Relaxed structures from a DFT study of F2 adsorbed on 4H-SiC(0001), with one OH on each top Si atom

They can include metastable forms and reference structures, such as a clean host or a free molecule. Learned potentials proposed many of the starting structures, and made any amorphous part.

A slab (C48F2H24O12Si48), relaxed in r2SCAN+rVV10 with the first 36 atoms held:
134
Lattice="10.6518 0 0 -5.3259 9.2248 0 0 0 28" pbc="T T F"
H 0 0 5
H 5.326 0 5
H 2.663 1.538 5
H 7.989 1.538 5
H 0 3.075 5
H 5.326 3.075 5
H -2.663 4.613 5
H 2.663 4.613 5
H 0 6.15 5
H 5.326 6.15 5
H -2.663 7.688 5
H 2.663 7.688 5
C 0 0 6.098
C 5.326 0 6.098
C 2.663 1.537 6.098
C 7.989 1.537 6.098
C 0 3.075 6.098
C 5.326 3.075 6.098
C -2.663 4.612 6.098
C 2.663 4.612 6.098
C 0 6.15 6.098
C 5.326 6.15 6.098
C -2.663 7.687 6.098
C 2.663 7.687 6.098
Si 3.551 0 6.729
Si 8.877 0 6.729
Si 0.888 1.537 6.729
Si 6.213 1.537 6.729
Si -1.775 3.075 6.729
Si 3.551 3.075 6.729
Si 0.888 4.612 6.729
Si 6.213 4.612 6.729
Si -1.775 6.15 6.729
Si 3.551 6.15 6.729
Si -4.438 7.687 6.729
Si 0.888 7.687 6.729
C 3.55 0.001 8.614
C 8.874 0.004 8.613
C 0.883 1.541 8.615
C 6.213 1.535 8.616
C 3.555 3.075 8.613
C 8.873 3.078 8.624
C 0.889 4.612 8.616
C 6.216 4.609 8.624
C -1.778 6.146 8.623
C 3.557 6.15 8.616
C -4.437 7.687 8.616
C 0.888 7.685 8.614
Si 10.648 0 9.238
Si 2.66 1.542 9.235
Si 2.668 4.611 9.239
Si 0 6.148 9.245
Si -2.662 7.689 9.245
Si 2.667 7.688 9.236
Si 0 9.222 9.242
Si 7.985 1.54 9.252
Si -0.004 3.079 9.25
Si 5.329 3.07 9.252
Si 7.986 4.611 9.267
Si 5.333 6.148 9.252
C 2.654 1.547 11.108
C 7.982 1.541 11.14
C -0.009 3.083 11.138
C 5.33 3.062 11.139
C 2.673 4.611 11.115
C 0.004 6.148 11.127
C 5.342 6.145 11.141
C -2.659 7.696 11.127
C 2.671 7.688 11.109
C 0.001 9.22 11.122
C 5.319 9.223 11.113
C -2.666 4.618 11.178
Si 1.765 0.015 11.736
Si 1.791 6.151 11.736
Si 4.421 1.521 11.751
Si 9.76 1.533 11.761
Si 1.77 3.086 11.753
Si 7.098 3.074 11.808
Si -0.887 4.624 11.79
Si 4.448 4.603 11.764
Si -3.537 6.172 11.797
Si -0.882 7.685 11.76
Si 4.443 7.679 11.757
Si 1.777 9.213 11.756
C 1.743 0.046 13.609
C 4.361 1.466 13.633
C 9.761 1.524 13.64
C 1.76 3.103 13.639
C 4.468 4.582 13.649
C 1.829 6.146 13.608
C 4.457 7.659 13.64
C 1.776 9.154 13.638
C 6.967 2.832 13.735
C -0.842 4.654 13.69
C -3.518 6.264 13.695
C -0.871 7.676 13.654
Si 2.609 1.557 14.237
Si 2.702 7.659 14.25
Si 5.328 9.202 14.246
Si 8.009 1.398 14.297
Si 5.204 2.973 14.27
Si -0.012 3.064 14.274
Si 2.687 4.62 14.251
Si 5.355 6.124 14.298
Si 0.106 6.178 14.252
Si -2.643 7.819 14.258
Si 0.012 9.201 14.257
Si -2.439 5.034 14.52
O 7.344 3.732 14.831
O 8.263 1.409 15.91
O 2.685 1.657 15.892
O 0.068 2.976 15.92
O 5.083 2.952 15.927
O 2.75 4.691 15.895
O 5.411 6.087 15.928
O 0.358 6.173 15.887
O 2.82 7.714 15.892
O -2.501 8.019 15.885
O -5.175 9.129 15.887
O 0.137 9.191 15.899
F -2.131 5.444 16.037
H 4.247 2.526 16.214
H 1.901 2.081 16.281
H -0.667 2.457 16.291
H 1.983 5.153 16.274
H 4.641 5.679 16.348
H 2.018 8.031 16.332
H -3.312 8.342 16.308
H 4.69 8.771 16.328
H -0.692 8.942 16.338
H -0.431 6.037 16.427
H 7.626 1.764 16.567
H 6.093 2.846 17.019
F 6.771 2.615 17.679

A slab (C48F2H24O12Si48), relaxed in r2SCAN+rVV10 with the first 36 atoms held:
134
Lattice="10.6518 0 0 -5.3259 9.2248 0 0 0 28" pbc="T T F"
H 0 0 5
H 5.326 0 5
H 2.663 1.538 5
H 7.989 1.538 5
H 0 3.075 5
H 5.326 3.075 5
H -2.663 4.613 5
H 2.663 4.613 5
H 0 6.15 5
H 5.326 6.15 5
H -2.663 7.688 5
H 2.663 7.688 5
C 0 0 6.098
C 5.326 0 6.098
C 2.663 1.537 6.098
C 7.989 1.537 6.098
C 0 3.075 6.098
C 5.326 3.075 6.098
C -2.663 4.612 6.098
C 2.663 4.612 6.098
C 0 6.15 6.098
C 5.326 6.15 6.098
C -2.663 7.687 6.098
C 2.663 7.687 6.098
Si 3.551 0 6.729
Si 8.877 0 6.729
Si 0.888 1.537 6.729
Si 6.213 1.537 6.729
Si -1.775 3.075 6.729
Si 3.551 3.075 6.729
Si 0.888 4.612 6.729
Si 6.213 4.612 6.729
Si -1.775 6.15 6.729
Si 3.551 6.15 6.729
Si -4.438 7.687 6.729
Si 0.888 7.687 6.729
C 3.551 0.001 8.617
C 8.877 0.001 8.617
C 0.888 1.536 8.617
C 6.214 1.536 8.617
C -1.775 3.076 8.617
C 3.551 3.076 8.617
C 0.888 4.611 8.617
C 6.214 4.611 8.617
C -1.775 6.151 8.617
C 3.551 6.151 8.617
C -4.438 7.686 8.617
C 0.888 7.686 8.617
Si 2.663 1.539 9.246
Si 7.989 1.539 9.246
Si 0 3.073 9.245
Si 5.326 3.073 9.246
Si -2.663 4.614 9.246
Si 2.663 4.614 9.246
Si 0 6.148 9.246
Si 5.326 6.148 9.246
Si -2.663 7.689 9.246
Si 2.663 7.689 9.246
Si -5.326 9.223 9.246
Si 0 9.223 9.246
C 2.663 1.542 11.129
C 7.989 1.542 11.129
C 0 3.07 11.129
C 5.326 3.07 11.13
C -2.663 4.617 11.129
C 2.663 4.617 11.129
C 0 6.145 11.129
C 5.326 6.145 11.129
C -2.663 7.691 11.129
C 2.663 7.692 11.129
C 0 9.22 11.13
C 5.326 9.22 11.129
Si 1.775 0.006 11.763
Si 7.102 0.006 11.764
Si 4.439 1.531 11.765
Si 9.764 1.531 11.763
Si 1.775 3.082 11.762
Si 7.101 3.081 11.765
Si -0.888 4.606 11.764
Si 4.439 4.606 11.764
Si -3.551 6.156 11.764
Si 1.775 6.157 11.764
Si -0.887 7.681 11.764
Si 4.439 7.681 11.764
C 1.78 0.016 13.655
C 7.107 0.017 13.654
C 4.443 1.52 13.66
C 9.77 1.521 13.655
C 1.78 3.094 13.653
C 7.106 3.091 13.656
C -0.882 4.596 13.656
C 4.444 4.595 13.656
C -3.545 6.166 13.655
C 1.781 6.167 13.655
C -0.882 7.67 13.655
C 4.444 7.67 13.655
Si 2.672 1.557 14.257
Si 8.002 1.557 14.265
Si 0.011 3.056 14.263
Si 5.338 3.056 14.268
Si -2.651 4.632 14.266
Si 2.675 4.634 14.264
Si 0.013 6.13 14.265
Si 5.339 6.131 14.265
Si -2.65 7.706 14.265
Si 2.676 7.707 14.265
Si -5.314 9.205 14.265
Si 0.014 9.203 14.266
O 8.11 1.633 15.913
O 2.749 1.663 15.911
O 0.122 2.978 15.911
O 5.449 2.984 15.915
O -2.545 4.708 15.913
O 2.778 4.71 15.912
O 0.12 6.055 15.913
O 5.443 6.057 15.913
O -2.541 7.782 15.91
O 2.78 7.783 15.912
O -5.209 9.132 15.913
O 0.131 9.131 15.912
H 1.944 2.042 16.302
H 7.311 1.991 16.33
H -0.674 2.611 16.328
H 4.652 2.639 16.345
H 1.981 5.08 16.325
H 7.308 5.069 16.328
H -0.681 5.701 16.33
H 4.644 5.698 16.328
H -3.334 8.142 16.337
H 1.982 8.149 16.326
H -0.662 8.783 16.348
H 4.646 8.768 16.328
F 3.366 0.662 17.958
F 3.726 0.109 19.219

A slab (C48H24O12Si48), relaxed in r2SCAN+rVV10 with the first 36 atoms held:
132
Lattice="10.6518 0 0 -5.3259 9.2248 0 0 0 28" pbc="T T F"
H 0 0 5
H 5.326 0 5
H 2.663 1.538 5
H 7.989 1.538 5
H 0 3.075 5
H 5.326 3.075 5
H -2.663 4.613 5
H 2.663 4.613 5
H 0 6.15 5
H 5.326 6.15 5
H -2.663 7.688 5
H 2.663 7.688 5
C 0 0 6.098
C 5.326 0 6.098
C 2.663 1.537 6.098
C 7.989 1.537 6.098
C 0 3.075 6.098
C 5.326 3.075 6.098
C -2.663 4.612 6.098
C 2.663 4.612 6.098
C 0 6.15 6.098
C 5.326 6.15 6.098
C -2.663 7.687 6.098
C 2.663 7.687 6.098
Si 3.551 0 6.729
Si 8.877 0 6.729
Si 0.888 1.537 6.729
Si 6.213 1.537 6.729
Si -1.775 3.075 6.729
Si 3.551 3.075 6.729
Si 0.888 4.612 6.729
Si 6.213 4.612 6.729
Si -1.775 6.15 6.729
Si 3.551 6.15 6.729
Si -4.438 7.687 6.729
Si 0.888 7.687 6.729
C 3.55 -0.001 8.614
C 8.875 0.005 8.617
C 0.886 1.538 8.612
C 6.214 1.536 8.618
C 3.556 3.075 8.616
C 8.873 3.078 8.622
C 0.888 4.611 8.616
C 6.216 4.61 8.623
C -1.778 6.148 8.622
C 3.555 6.15 8.613
C -4.438 7.687 8.618
C 0.889 7.685 8.613
Si 10.65 0.001 9.242
Si 2.661 1.539 9.236
Si -0.003 3.075 9.246
Si 2.666 4.612 9.238
Si -0.001 6.149 9.245
Si -2.663 7.688 9.25
Si 2.666 7.687 9.236
Si -0.001 9.22 9.239
Si 7.985 1.542 9.253
Si 5.332 3.072 9.253
Si -2.664 4.613 9.264
Si 5.331 6.149 9.251
C 10.647 0 11.123
C 2.657 1.544 11.111
C 7.98 1.545 11.148
C -0.007 3.074 11.126
C 5.337 3.067 11.148
C 2.668 4.611 11.115
C 5.336 6.145 11.135
C 0.002 6.15 11.123
C -2.661 7.694 11.131
C 2.671 7.686 11.112
C -0.001 9.218 11.121
C -2.66 4.623 11.166
Si 4.425 1.522 11.744
Si 1.782 6.149 11.74
Si 1.772 9.21 11.746
Si 1.77 0.01 11.751
Si 9.761 1.536 11.763
Si 1.768 3.082 11.75
Si 7.115 3.097 11.799
Si -0.881 4.618 11.788
Si 4.442 4.61 11.757
Si -3.54 6.166 11.808
Si -0.888 7.681 11.766
Si 4.445 7.68 11.758
C 1.751 0.047 13.632
C 4.377 1.47 13.629
C 1.762 3.093 13.637
C 4.453 4.59 13.644
C 1.818 6.143 13.616
C 4.456 7.668 13.649
C 1.765 9.14 13.629
C 9.748 1.529 13.659
C 6.98 2.853 13.731
C -0.826 4.639 13.651
C -3.532 6.242 13.681
C -0.88 7.675 13.662
Si 2.623 1.561 14.247
Si 5.192 2.986 14.239
Si 2.676 4.615 14.242
Si 2.699 7.643 14.242
Si 7.992 1.375 14.266
Si -0.017 3.083 14.258
Si 5.369 6.128 14.282
Si 0.081 6.157 14.268
Si -2.658 7.787 14.294
Si 0.002 9.191 14.251
Si 5.328 9.208 14.252
Si -2.286 5.241 14.73
O 7.523 3.744 14.862
H 7.02 3.521 15.685
O 8.07 1.389 15.918
O 2.734 1.678 15.897
O 0.069 3.005 15.915
O 5.337 3.01 15.889
O 2.759 4.655 15.895
O 5.414 6.067 15.921
O 0.377 6.166 15.921
O 2.794 7.671 15.892
O -2.544 8.054 15.925
O -5.219 9.16 15.906
O 0.116 9.211 15.903
H 7.35 0.908 16.349
H 1.985 2.161 16.281
H -0.586 2.42 16.32
H 1.947 5.016 16.287
H 4.622 5.678 16.318
H 1.949 7.471 16.322
H -3.33 8.492 16.289
H 4.701 8.686 16.328
H -0.722 8.956 16.325
H 4.598 2.607 16.366
H -0.473 6.025 16.377
